Relaxed surfaces of V9B22Os3Ir2 (P-6m2)

Miller indices refer to the conventional cell with roughly a = 3.0 Å, c = 40.9 Å. A slab's termination, or an adsorbate's site, needn't be the most stable one. Unless it was free, the lattice is the bulk crystal's, which may come from another functional.

A (0001) slab (22 B, 2 Ir, 3 Os and 9 V atoms), relaxed in r2SCAN with the first 27 atoms held:
36
Lattice="2.9634 0 0 -1.4817 2.5664 0 0 0 53.9848" pbc="T T F"
V 0 0 11.815
B 1.482 0.855 13.331
B 0 1.711 13.33
V 0 0 14.839
B 1.482 0.855 16.354
B 0 1.711 16.361
V 0 0 17.852
B 1.482 0.855 19.413
B 0 1.711 19.389
V 0 0 20.841
B 0 1.711 22.333
Os 0 0 23.681
B 0 1.711 25.071
Ir 0 0 26.476
B 0 1.711 27.873
Os 0 0 29.26
B 0 1.711 30.647
Ir 0 0 32.044
B 0 1.711 33.449
Os 0 0 34.839
B 0 1.711 36.187
V 0 0 37.679
B 1.482 0.855 39.106
B 0 1.711 39.131
V 0 0 40.668
B 1.482 0.855 42.166
B 0 1.711 42.158
B 1.482 0.855 7.274
B 0 1.711 7.274
V 0 0 8.82
B 1.482 0.855 10.289
B 0 1.711 10.289
V 0 0 43.663
B 1.482 0.855 45.222
B 0 1.711 45.223
V 0 0 46.564

A (0001) slab (22 B, 2 Ir, 3 Os and 9 V atoms), relaxed in r2SCAN with the first 27 atoms held:
36
Lattice="2.9634 0 0 -1.4817 2.5664 0 0 0 53.986" pbc="T T F"
V 0 0 11.818
B 1.482 0.855 13.33
B 0 1.711 13.331
V 0 0 14.84
B 1.482 0.855 16.356
B 0 1.711 16.355
V 0 0 17.864
B 1.482 0.855 19.379
B 0 1.711 19.387
V 0 0 20.877
B 1.482 0.855 22.439
B 0 1.711 22.414
V 0 0 23.866
B 0 1.711 25.358
Os 0 0 26.706
B 0 1.711 28.096
Ir 0 0 29.501
B 0 1.711 30.898
Os 0 0 32.285
B 0 1.711 33.672
Ir 0 0 35.069
B 0 1.711 36.474
Os 0 0 37.864
B 0 1.711 39.212
V 0 0 40.704
B 1.482 0.855 42.131
B 0 1.711 42.156
B 1.482 0.855 7.276
B 0 1.711 7.277
V 0 0 8.822
B 1.482 0.855 10.291
B 0 1.711 10.291
V 0 0 43.682
B 1.482 0.855 45.233
B 0 1.711 45.223
V 0 0 46.577

A (10-13) slab (110 B, 10 Ir, 15 Os and 45 V atoms), relaxed in r2SCAN with the first 101 atoms held:
180
Lattice="2.9634 0 0 1.4817 41.6518 0 0 0 30.276" pbc="T T F"
B 1.482 6.331 11.765
V 2.963 10.892 11.752
Os 1.482 25.123 11.817
B 2.963 29.475 11.765
B 2.963 20.845 11.883
B 2.963 3.195 12.045
B 1.482 35.612 12.049
V 2.963 40.229 12.047
B 1.482 9.307 12.324
Os 2.963 13.683 12.277
V 1.482 27.914 12.342
B 2.963 32.481 12.331
B 2.963 23.598 12.401
V 1.482 1.547 12.606
B 2.963 6.166 12.604
B 1.482 38.584 12.608
Ir 2.963 16.43 12.794
B 1.482 12.2 12.869
B 2.963 26.289 12.907
V 1.482 30.852 12.895
B 2.963 35.453 12.89
V 1.482 4.518 13.165
B 2.963 9.173 13.17
B 1.482 41.557 13.168
Os 2.963 19.165 13.308
B 1.482 14.891 13.375
B 2.963 38.426 13.449
B 2.963 29.182 13.451
V 1.482 33.813 13.452
B 2.963 2.877 13.726
V 1.482 7.479 13.722
Ir 2.963 21.901 13.823
B 1.482 17.644 13.893
B 2.963 32.158 14.011
V 1.482 36.784 14.011
B 2.963 41.399 14.008
B 2.963 5.857 14.287
V 1.482 10.417 14.274
Os 2.963 24.648 14.339
B 1.482 29 14.288
B 1.482 20.37 14.405
B 1.482 2.72 14.567
B 2.963 35.138 14.571
V 1.482 39.754 14.569
B 2.963 8.832 14.847
Os 1.482 13.208 14.799
B 1.482 23.124 14.923
V 2.963 27.439 14.864
B 1.482 32.007 14.853
V 2.963 1.072 15.128
B 1.482 5.692 15.126
B 2.963 38.109 15.13
Ir 1.482 15.955 15.316
B 2.963 11.726 15.391
B 1.482 25.815 15.429
V 2.963 30.377 15.417
B 1.482 34.978 15.412
V 2.963 4.044 15.687
B 1.482 8.698 15.692
B 2.963 41.083 15.69
Os 1.482 18.691 15.83
B 2.963 14.416 15.897
B 1.482 28.708 15.974
V 2.963 33.338 15.974
B 1.482 37.951 15.971
B 1.482 2.403 16.249
V 2.963 7.005 16.244
Ir 1.482 21.427 16.345
B 2.963 17.17 16.415
B 1.482 31.683 16.533
V 2.963 36.31 16.533
B 1.482 40.924 16.53
B 1.482 5.382 16.809
V 2.963 9.943 16.796
B 2.963 28.526 16.81
B 2.963 19.896 16.928
Os 1.482 24.174 16.862
B 2.963 2.246 17.09
B 1.482 34.663 17.094
V 2.963 39.28 17.092
Os 2.963 12.734 17.321
B 1.482 8.358 17.369
B 2.963 22.649 17.445
V 1.482 26.965 17.387
B 2.963 31.532 17.375
B 2.963 5.217 17.649
V 1.482 0.598 17.65
B 1.482 37.635 17.653
Ir 2.963 15.481 17.838
B 1.482 11.251 17.913
V 1.482 29.903 17.939
B 2.963 34.504 17.934
B 2.963 25.34 17.952
V 1.482 3.57 18.209
B 2.963 8.224 18.214
B 1.482 40.608 18.212
B 1.482 13.942 18.419
Os 2.963 18.217 18.353
B 2.963 28.234 18.496
V 1.482 32.864 18.496
B 2.963 37.477 18.493
B 1.482 10.195 7.492
V 1.482 2.363 7.762
B 2.963 10.092 8.037
B 2.963 0.84 8.135
V 1.482 5.394 8.299
B 2.963 3.803 8.556
B 1.482 0.493 8.809
V 1.482 8.476 8.761
B 2.963 6.796 9.102
V 1.482 11.366 9.287
B 1.482 3.647 9.492
V 1.482 40.683 9.658
B 2.963 9.765 9.79
Os 1.482 14.065 9.909
B 1.482 6.642 10.022
V 2.963 2.006 10.103
B 2.963 39.079 10.09
B 2.963 12.639 10.361
Ir 1.482 16.847 10.395
B 1.482 0.354 10.62
V 2.963 4.981 10.645
B 1.482 9.622 10.631
V 2.963 31.245 10.571
B 1.482 38.717 10.735
B 2.963 15.378 10.758
Os 1.482 19.606 10.95
B 1.482 29.72 10.979
V 2.963 34.238 11.143
B 1.482 3.342 11.195
V 2.963 7.946 11.213
B 2.963 18.121 11.28
B 1.482 32.655 11.379
B 2.963 0.209 11.484
Ir 1.482 22.351 11.462
V 2.963 37.317 11.601
V 1.482 6.517 18.632
Ir 2.963 20.94 18.843
B 2.963 1.907 18.881
B 1.482 16.701 18.933
V 1.482 35.839 18.995
B 2.963 40.39 19.028
B 2.963 31.234 19.089
V 1.482 9.568 19.195
Os 2.963 23.684 19.336
B 2.963 5.031 19.449
B 1.482 19.414 19.441
B 1.482 28.054 19.361
B 1.482 1.808 19.451
V 1.482 38.788 19.481
B 2.963 34.215 19.623
Os 1.482 12.328 19.853
B 1.482 22.154 19.908
V 2.963 26.49 19.87
B 1.482 4.849 19.977
B 1.482 31.072 19.954
B 2.963 10.826 20.058
B 2.963 37.353 20.348
Ir 1.482 15.024 20.425
B 1.482 24.86 20.405
V 2.963 29.426 20.446
B 1.482 34.084 20.486
B 2.963 13.547 20.829
Os 1.482 17.742 20.9
V 2.963 32.441 20.998
B 1.482 37.008 20.981
B 1.482 27.85 21.125
B 2.963 16.248 21.331
Ir 1.482 20.452 21.425
V 2.963 35.416 21.422
B 1.482 30.742 21.719
B 2.963 18.987 21.838
Os 1.482 23.178 21.835
B 2.963 27.525 21.865
B 2.963 21.703 22.325
V 1.482 25.982 22.251
B 2.963 30.674 22.275
B 1.482 33.903 22.281
B 2.963 24.479 22.602
B 2.963 33.717 22.786

A (10-17) slab (110 B, 10 Ir, 15 Os and 45 V atoms), relaxed in r2SCAN with the first 64 atoms held:
180
Lattice="2.9634 0 0 1.4817 44.7027 0 0 0 26.2288" pbc="T T F"
V 2.963 3.473 11.019
Ir 2.963 16.192 10.996
B 1.482 26.803 10.982
B 2.963 33.303 11.032
V 1.482 10.001 11.082
B 2.963 20.699 11.105
B 1.482 39.879 11.115
B 1.482 1.748 11.196
B 1.482 14.562 11.215
B 2.963 8.328 11.281
B 1.482 32.966 11.818
B 2.963 39.536 11.899
B 2.963 1.405 11.98
Os 1.482 24.881 12.007
V 2.963 31.251 11.999
B 1.482 8.006 12.075
Os 2.963 18.742 12.115
V 1.482 37.81 12.075
V 2.963 6.232 12.23
Os 1.482 12.602 12.223
B 2.963 23.265 12.231
B 1.482 29.499 12.165
V 2.963 44.376 12.154
B 1.482 17.128 12.341
B 2.963 36.079 12.25
B 1.482 42.65 12.331
B 1.482 4.524 12.415
B 2.963 11.024 12.465
B 2.963 29.133 12.938
B 1.482 35.734 13.033
V 1.482 27.482 13.148
B 2.963 42.306 13.114
B 2.963 4.174 13.195
Ir 2.963 21.291 13.234
V 2.963 34.01 13.21
Ir 1.482 15.161 13.346
B 2.963 25.772 13.332
V 1.482 40.577 13.29
V 1.482 2.442 13.369
V 2.963 8.97 13.432
B 1.482 32.271 13.382
B 2.963 0.716 13.546
B 1.482 19.668 13.456
B 2.963 38.848 13.465
B 1.482 7.296 13.631
B 2.963 13.531 13.565
B 2.963 31.934 14.168
B 1.482 38.505 14.249
B 1.482 0.374 14.33
V 1.482 30.219 14.349
B 2.963 6.975 14.425
Os 2.963 23.85 14.357
V 2.963 36.779 14.425
Os 1.482 17.71 14.465
B 2.963 28.468 14.515
V 1.482 43.344 14.504
V 1.482 5.201 14.58
Os 2.963 11.57 14.573
B 1.482 22.233 14.582
B 1.482 35.048 14.6
B 2.963 16.096 14.691
B 2.963 41.619 14.681
B 2.963 3.493 14.765
B 1.482 9.992 14.815
B 2.963 3.379 7.305
B 1.482 9.977 7.418
Os 1.482 26.753 7.472
B 1.482 31.547 7.487
V 2.963 33.107 7.47
B 2.963 38.167 7.546
V 1.482 39.729 7.541
B 2.963 0.109 7.617
V 1.482 1.801 7.579
Os 1.482 14.58 7.631
Os 2.963 20.635 7.576
B 2.963 25.189 7.635
B 1.482 6.675 7.683
V 2.963 8.338 7.653
B 1.482 19.064 7.685
B 2.963 13.103 7.875
B 2.963 31.041 8.053
B 1.482 37.669 8.113
B 2.963 44.292 8.153
B 2.963 6.172 8.251
V 1.482 29.447 8.541
B 1.482 34.354 8.546
V 1.482 4.494 8.613
Ir 2.963 23.345 8.603
B 2.963 27.763 8.621
V 2.963 36.095 8.622
B 2.963 40.961 8.626
V 2.963 10.989 8.664
Ir 1.482 17.237 8.664
B 1.482 21.73 8.67
V 1.482 42.726 8.676
B 2.963 15.623 8.804
B 2.963 2.795 8.883
B 1.482 9.331 8.97
B 2.963 33.994 9.423
B 1.482 40.591 9.497
B 1.482 2.42 9.652
B 2.963 9.023 9.743
Os 2.963 25.877 9.738
V 1.482 32.272 9.664
V 2.963 38.865 9.74
V 2.963 0.725 9.837
Os 1.482 19.748 9.814
B 2.963 30.518 9.787
V 1.482 7.266 9.895
Os 2.963 13.598 9.929
B 1.482 24.232 9.902
B 1.482 37.118 9.862
B 2.963 43.713 9.93
B 2.963 5.561 9.986
B 2.963 18.119 9.981
B 1.482 12.018 10.114
B 1.482 30.179 10.592
B 2.963 36.776 10.673
B 1.482 43.353 10.749
B 1.482 5.205 10.806
V 2.963 28.508 10.798
V 1.482 35.046 10.84
Ir 1.482 22.288 10.94
V 2.963 41.634 10.909
B 1.482 28.105 15.32
B 2.963 34.7 15.415
Ir 1.482 20.326 15.524
V 2.963 26.468 15.479
V 1.482 32.991 15.52
B 1.482 41.276 15.526
B 1.482 3.119 15.601
Ir 2.963 14.163 15.642
B 1.482 24.77 15.641
V 2.963 39.559 15.597
V 2.963 1.414 15.692
B 2.963 31.26 15.745
V 1.482 7.915 15.797
B 2.963 18.673 15.756
B 1.482 37.834 15.829
B 2.963 6.235 15.948
B 1.482 12.53 15.865
B 2.963 44.413 15.87
B 1.482 30.921 16.556
B 2.963 37.487 16.637
B 1.482 44.047 16.638
B 1.482 5.874 16.726
Os 1.482 22.853 16.69
V 2.963 29.202 16.691
Os 2.963 16.664 16.806
V 1.482 35.749 16.767
Os 1.482 10.48 16.89
V 2.963 42.354 16.884
V 2.963 4.149 16.952
B 1.482 27.525 17
B 2.963 8.956 17.09
B 2.963 34.077 17.106
B 1.482 15.092 17.164
B 2.963 21.302 17.154
B 1.482 40.698 17.274
B 1.482 2.515 17.356
Ir 2.963 19.307 17.709
B 2.963 23.922 17.697
V 1.482 25.466 17.708
B 2.963 27.056 17.655
B 1.482 33.643 17.735
Ir 1.482 13.106 17.832
B 1.482 17.883 17.84
V 2.963 32.001 17.776
B 2.963 40.21 17.82
V 1.482 0.324 17.948
B 2.963 2.007 17.923
V 1.482 38.578 17.851
V 2.963 6.743 18.008
B 2.963 11.708 17.994
B 1.482 30.302 18.245
B 1.482 43.449 18.209
B 1.482 5.288 18.304
B 2.963 36.89 18.345
B 2.963 30.02 18.704
B 1.482 36.607 18.793

A (10-11) slab (110 B, 10 Ir, 15 Os and 45 V atoms), relaxed in r2SCAN with the first 97 atoms held:
180
Lattice="2.9634 0 0 1.4817 41.0144 0 0 0 29.8351" pbc="T T F"
V 2.963 11.703 11.64
B 2.963 39.13 11.645
B 1.482 1.135 11.834
Os 2.963 14.538 11.818
B 1.482 29.986 11.929
B 1.482 4.153 12.024
Ir 2.963 17.327 11.992
B 1.482 33.04 12.12
B 1.482 7.179 12.213
Os 2.963 20.106 12.167
Ir 2.963 22.884 12.341
B 1.482 36.057 12.31
B 1.482 10.201 12.403
Os 2.963 25.674 12.516
B 1.482 39.077 12.499
B 1.482 13.139 12.587
B 2.963 1.081 12.688
V 2.963 28.508 12.693
B 1.482 15.872 12.758
B 2.963 4.101 12.877
B 1.482 18.668 12.934
V 2.963 31.492 12.88
B 2.963 7.118 13.067
B 1.482 21.436 13.107
V 2.963 34.499 13.069
B 2.963 10.172 13.258
B 1.482 24.233 13.283
V 2.963 37.517 13.258
V 2.963 40.533 13.447
B 1.482 26.965 13.454
V 1.482 2.534 13.636
B 1.482 29.904 13.638
V 1.482 5.552 13.826
B 1.482 32.925 13.828
V 1.482 8.559 14.014
B 1.482 35.951 14.017
V 1.482 11.543 14.201
B 1.482 38.969 14.206
B 2.963 0.975 14.396
Os 1.482 14.377 14.379
B 2.963 29.826 14.49
B 2.963 3.993 14.585
Ir 1.482 17.167 14.554
Os 1.482 19.945 14.728
B 2.963 32.879 14.682
B 2.963 7.018 14.775
Ir 1.482 22.724 14.902
B 2.963 35.897 14.871
B 2.963 10.04 14.964
B 2.963 12.978 15.148
Os 1.482 25.513 15.077
B 2.963 38.916 15.06
B 1.482 0.921 15.25
B 2.963 15.711 15.32
V 1.482 28.347 15.255
B 1.482 3.94 15.439
V 1.482 31.331 15.442
B 2.963 18.507 15.495
B 1.482 6.958 15.628
V 1.482 34.338 15.63
B 2.963 21.276 15.669
B 1.482 10.011 15.819
B 2.963 24.072 15.844
V 1.482 37.356 15.82
B 2.963 26.805 16.015
V 1.482 40.372 16.009
V 2.963 2.374 16.198
B 2.963 29.743 16.199
V 2.963 5.392 16.387
B 2.963 32.765 16.389
V 2.963 8.399 16.576
B 2.963 35.791 16.579
V 2.963 11.382 16.763
B 2.963 38.809 16.768
Os 2.963 14.217 16.94
B 1.482 0.814 16.957
B 1.482 3.832 17.146
Ir 2.963 17.006 17.115
B 1.482 29.665 17.052
B 1.482 32.718 17.243
B 1.482 6.858 17.336
Os 2.963 19.785 17.289
B 1.482 35.736 17.432
B 1.482 9.88 17.526
Ir 2.963 22.563 17.464
Os 2.963 25.353 17.639
B 1.482 38.755 17.622
B 1.482 12.818 17.71
B 2.963 0.76 17.811
V 2.963 28.187 17.816
B 1.482 15.551 17.881
B 2.963 3.78 18
V 2.963 31.17 18.003
B 1.482 18.347 18.056
B 2.963 6.797 18.189
B 1.482 21.115 18.23
V 2.963 34.177 18.192
B 1.482 10.494 7.498
B 2.964 10.458 8.052
V 1.482 2.797 8.715
B 1.482 30.237 8.743
V 1.482 5.84 8.89
V 1.482 8.946 8.969
V 1.482 11.874 9.135
B 2.963 1.327 9.257
B 2.964 4.3 9.342
B 2.963 30.199 9.298
B 1.482 39.227 9.288
Os 1.482 14.63 9.418
B 2.964 7.326 9.517
Ir 1.481 17.453 9.56
B 2.964 10.347 9.832
Os 1.482 20.256 9.762
B 2.963 39.116 9.821
Ir 1.482 23.063 9.912
B 1.482 1.145 10.035
B 2.964 13.271 10.045
B 2.963 16.036 10.104
Os 1.482 25.881 10.123
V 1.482 28.654 10.185
B 1.482 4.257 10.293
B 2.963 18.82 10.295
B 1.482 7.282 10.447
V 1.482 31.583 10.407
B 2.963 21.616 10.47
B 2.963 24.401 10.629
B 1.482 10.308 10.684
V 1.482 34.639 10.713
V 1.482 37.727 10.829
B 2.963 27.151 10.913
V 1.482 40.706 10.909
V 2.964 2.697 11.096
B 2.963 30.075 11.075
B 2.963 33.106 11.174
V 2.964 5.711 11.271
B 2.963 36.109 11.352
V 2.963 8.715 11.469
B 1.482 23.9 18.38
V 2.963 37.2 18.363
B 2.963 9.822 18.466
B 1.482 26.632 18.566
V 2.963 40.207 18.55
V 1.482 2.199 18.719
B 1.482 29.609 18.802
V 1.482 5.235 18.908
V 1.482 8.196 19.013
B 1.482 32.625 18.974
V 1.482 11.303 19.193
B 1.482 35.624 19.157
B 1.482 38.652 19.373
Os 1.482 14.125 19.502
B 2.964 0.75 19.606
Ir 1.482 16.867 19.74
B 2.964 29.528 19.726
B 2.964 3.667 19.813
B 2.964 32.557 19.844
B 2.963 12.66 19.884
Os 1.482 19.62 19.876
B 2.963 6.824 20.004
B 2.964 35.588 20.028
Ir 1.482 22.368 20.08
Os 1.482 25.116 20.18
V 1.482 27.953 20.237
B 2.963 15.453 20.323
B 2.963 38.615 20.308
B 1.482 0.568 20.387
B 1.482 3.657 20.379
B 1.482 6.691 20.545
B 2.963 18.192 20.49
V 1.482 31.075 20.475
B 2.963 20.963 20.661
B 2.964 26.518 20.747
B 2.964 23.7 20.833
V 1.482 34.026 20.766
V 1.482 36.981 20.828
V 1.482 40.123 20.928
B 2.964 32.337 21.628
B 2.963 35.602 21.837
B 1.482 32.408 22.184
B 1.482 35.48 22.379

A (10-12) slab (110 B, 10 Ir, 15 Os and 45 V atoms), relaxed in r2SCAN with the first 118 atoms held:
180
Lattice="2.9634 0 0 0 41.2546 0 0 0 31.3512" pbc="T T F"
B 1.482 3.756 11.619
B 0 24.038 11.576
V 1.482 31.308 11.625
V 0 11.316 11.705
B 0 38.902 11.715
B 0 26.755 11.916
B 1.482 6.765 11.996
V 1.482 34.298 12
B 0 0.649 12.092
Os 0 14.134 12.058
B 0 29.676 12.283
B 1.482 9.769 12.373
Ir 0 16.907 12.406
V 1.482 37.298 12.376
B 0 3.651 12.468
B 1.482 12.69 12.739
B 0 32.68 12.659
B 0 6.651 12.844
Os 0 19.669 12.752
V 1.482 40.297 12.752
B 0 35.689 13.037
V 1.482 2.041 13.128
B 1.482 15.407 13.08
Ir 0 22.432 13.099
B 1.482 29.546 13.128
B 0 9.687 13.225
B 1.482 18.187 13.429
Os 0 25.205 13.446
B 0 38.689 13.413
V 1.482 5.041 13.504
B 1.482 32.581 13.509
B 0 0.437 13.789
B 1.482 20.939 13.774
V 0 28.023 13.8
V 1.482 8.03 13.879
B 1.482 35.581 13.885
B 1.482 23.719 14.122
B 0 3.437 14.166
V 0 30.989 14.172
V 1.482 10.997 14.251
B 1.482 38.583 14.262
B 0 6.445 14.543
B 1.482 26.436 14.463
V 0 33.978 14.546
B 1.482 0.33 14.638
Os 1.482 13.814 14.605
B 1.482 29.357 14.829
B 0 9.45 14.919
V 0 36.979 14.923
B 1.482 3.332 15.014
Ir 1.482 16.588 14.952
B 1.482 32.361 15.206
B 0 12.371 15.286
Os 1.482 19.35 15.299
V 0 39.977 15.299
B 1.482 6.332 15.391
B 0 15.087 15.626
Ir 1.482 22.112 15.645
B 1.482 35.369 15.583
V 0 1.721 15.675
B 0 29.226 15.675
B 1.482 9.367 15.771
B 0 17.867 15.975
Os 1.482 24.886 15.993
B 1.482 38.37 15.959
V 0 4.722 16.051
B 0 32.262 16.056
B 1.482 0.117 16.336
B 0 20.62 16.32
V 1.482 27.703 16.346
V 0 7.711 16.426
B 0 35.262 16.432
B 1.482 3.118 16.712
B 0 23.4 16.669
V 1.482 30.67 16.718
V 0 10.677 16.798
B 0 38.264 16.808
B 0 26.117 17.009
B 1.482 6.126 17.089
V 1.482 33.659 17.093
B 0 0.011 17.185
Os 0 13.495 17.151
B 0 29.038 17.376
B 1.482 9.13 17.466
Ir 0 16.268 17.499
V 1.482 36.659 17.469
B 0 3.013 17.561
B 1.482 12.051 17.832
Os 0 19.031 17.845
B 0 32.042 17.752
V 1.482 39.658 17.845
B 0 6.012 17.937
B 0 35.05 18.13
V 1.482 1.402 18.221
B 1.482 14.768 18.173
Ir 0 21.793 18.192
B 1.482 28.907 18.221
B 0 9.048 18.318
B 1.482 17.548 18.521
Os 0 24.566 18.539
B 0 38.05 18.506
V 1.482 4.402 18.597
B 1.482 31.943 18.602
B 1.482 20.3 18.867
V 0 27.384 18.893
B 0 41.053 18.882
V 1.482 7.392 18.972
B 1.482 34.942 18.978
B 1.482 23.08 19.215
B 0 2.798 19.258
V 1.482 10.358 19.344
V 0 30.35 19.265
B 1.482 37.944 19.355
B 0 5.807 19.636
B 1.482 25.797 19.556
V 0 33.34 19.639
Os 1.482 13.176 19.698
B 1.482 40.946 19.731
B 1.482 10.365 7.495
B 0 10.292 8.045
V 1.482 2.576 8.24
V 1.482 5.623 8.593
B 0 1.077 8.704
V 1.482 8.725 8.867
B 0 4.055 8.952
V 1.482 11.64 9.216
B 0 7.07 9.311
B 1.482 0.773 9.397
Os 1.482 14.373 9.669
B 0 10.072 9.815
B 1.482 3.955 9.897
B 1.482 30 9.949
Ir 1.482 17.182 9.985
B 1.482 6.973 10.239
B 0 12.978 10.21
V 0 40.634 10.341
B 0 15.735 10.44
Os 1.482 19.966 10.359
B 0 29.923 10.509
V 0 2.357 10.602
B 1.482 9.981 10.664
Ir 1.482 22.762 10.702
B 0 18.501 10.805
B 1.482 39.063 10.903
V 0 5.354 10.959
B 0 21.283 11.138
Os 1.482 25.537 11.073
B 1.482 0.748 11.219
V 0 8.345 11.344
V 1.482 28.331 11.306
B 1.482 2.703 19.894
B 1.482 28.749 19.968
V 0 36.343 19.961
B 0 11.697 20.076
Ir 1.482 15.93 20.104
B 1.482 5.743 20.268
B 1.482 31.753 20.323
V 0 39.327 20.261
Os 1.482 18.683 20.416
B 0 14.467 20.575
B 1.482 34.751 20.685
Ir 1.482 21.423 20.795
B 0 17.217 20.937
B 0 28.615 20.886
Os 1.482 24.167 21.072
B 0 31.637 21.188
B 1.482 37.94 21.211
B 0 19.98 21.281
V 1.482 27.008 21.301
B 0 22.71 21.632
B 0 34.673 21.551
B 0 25.543 21.71
V 1.482 30.12 21.73
B 0 37.627 21.868
V 1.482 33.063 22.187
V 1.482 36.068 22.404
B 0 31.322 22.958
B 0 34.587 23.345
B 1.482 31.354 23.517
B 1.482 34.432 23.869

A (10-10) slab (88 B, 8 Ir, 12 Os and 36 V atoms), relaxed in r2SCAN with the first 72 atoms held:
144
Lattice="2.9634 0 0 0 40.934 0 0 0 25.6812" pbc="T T F"
B 1.482 1.512 10.702
B 1.482 4.538 10.702
B 1.482 7.561 10.702
B 1.482 10.621 10.702
B 1.482 30.313 10.702
B 1.482 33.373 10.702
B 1.482 36.396 10.702
B 1.482 39.422 10.702
V 0 0 11.557
V 0 3.022 11.557
V 0 6.046 11.557
V 0 9.059 11.557
V 0 12.048 11.557
Os 0 14.888 11.557
Ir 0 17.683 11.557
Os 0 20.467 11.557
Ir 0 23.251 11.557
Os 0 26.046 11.557
V 0 28.886 11.557
V 0 31.875 11.557
V 0 34.888 11.557
V 0 37.912 11.557
B 1.482 1.513 12.413
B 1.482 4.537 12.413
B 1.482 7.569 12.413
B 1.482 10.596 12.413
B 1.482 13.54 12.413
B 1.482 16.278 12.413
B 1.482 19.08 12.413
B 1.482 21.854 12.413
B 1.482 24.656 12.413
B 1.482 27.394 12.413
B 1.482 30.338 12.413
B 1.482 33.365 12.413
B 1.482 36.397 12.413
B 1.482 39.421 12.413
B 0 1.512 13.268
B 0 4.538 13.268
B 0 7.561 13.268
B 0 10.621 13.268
B 0 30.313 13.268
B 0 33.373 13.268
B 0 36.396 13.268
B 0 39.422 13.268
V 1.482 0 14.124
V 1.482 3.022 14.124
V 1.482 6.046 14.124
V 1.482 9.059 14.124
V 1.482 12.048 14.124
Os 1.482 14.888 14.124
Ir 1.482 17.683 14.124
Os 1.482 20.467 14.124
Ir 1.482 23.251 14.124
Os 1.482 26.046 14.124
V 1.482 28.886 14.124
V 1.482 31.875 14.124
V 1.482 34.888 14.124
V 1.482 37.912 14.124
B 0 1.513 14.979
B 0 4.537 14.979
B 0 7.569 14.979
B 0 10.596 14.979
B 0 13.54 14.979
B 0 16.278 14.979
B 0 19.08 14.979
B 0 21.854 14.979
B 0 24.656 14.979
B 0 27.394 14.979
B 0 30.338 14.979
B 0 33.365 14.979
B 0 36.397 14.979
B 0 39.421 14.979
B 1.482 10.574 7.506
B 1.482 30.36 7.506
B 0 10.569 8.061
B 0 30.365 8.061
V 1.482 12.062 9.043
V 1.482 28.872 9.043
V 1.482 9.122 9.087
Ir 1.482 17.657 9.116
Ir 1.482 23.277 9.116
V 1.482 31.812 9.087
V 1.482 0 9.18
V 1.482 3.023 9.178
V 1.482 6.044 9.185
Os 1.482 14.833 9.155
Os 1.482 20.467 9.153
Os 1.482 26.101 9.155
V 1.482 34.89 9.185
V 1.482 37.911 9.178
B 0 1.512 9.737
B 0 4.534 9.739
B 0 7.548 9.747
B 0 33.386 9.747
B 0 36.4 9.739
B 0 39.422 9.737
B 0 10.587 9.843
B 0 16.278 9.753
B 0 19.063 9.771
B 0 21.871 9.771
B 0 24.656 9.753
B 0 30.347 9.843
B 0 13.514 9.866
B 0 27.42 9.866
B 1.482 1.517 15.863
B 1.482 4.551 15.864
B 1.482 7.583 15.861
B 1.482 10.602 15.921
B 1.482 30.332 15.921
B 1.482 33.351 15.861
B 1.482 36.383 15.864
B 1.482 39.417 15.863
V 0 12.119 16.548
V 0 28.815 16.548
V 0 0 16.644
V 0 3.029 16.644
V 0 9.017 16.568
V 0 31.917 16.568
V 0 37.905 16.644
V 0 6.055 16.653
Os 0 14.96 16.684
Ir 0 17.711 16.741
Os 0 20.467 16.717
Ir 0 23.223 16.741
Os 0 25.974 16.684
V 0 34.879 16.653
B 1.482 13.519 17.131
B 1.482 27.415 17.131
B 1.482 16.347 17.42
B 1.482 19.079 17.415
B 1.482 21.855 17.415
B 1.482 24.587 17.42
B 1.482 1.522 17.663
B 1.482 4.567 17.66
B 1.482 7.731 17.668
B 1.482 33.203 17.668
B 1.482 36.367 17.66
B 1.482 39.412 17.663
B 0 1.52 18.223
B 0 4.582 18.228
B 0 7.619 18.209
B 0 33.315 18.209
B 0 36.352 18.228
B 0 39.414 18.223
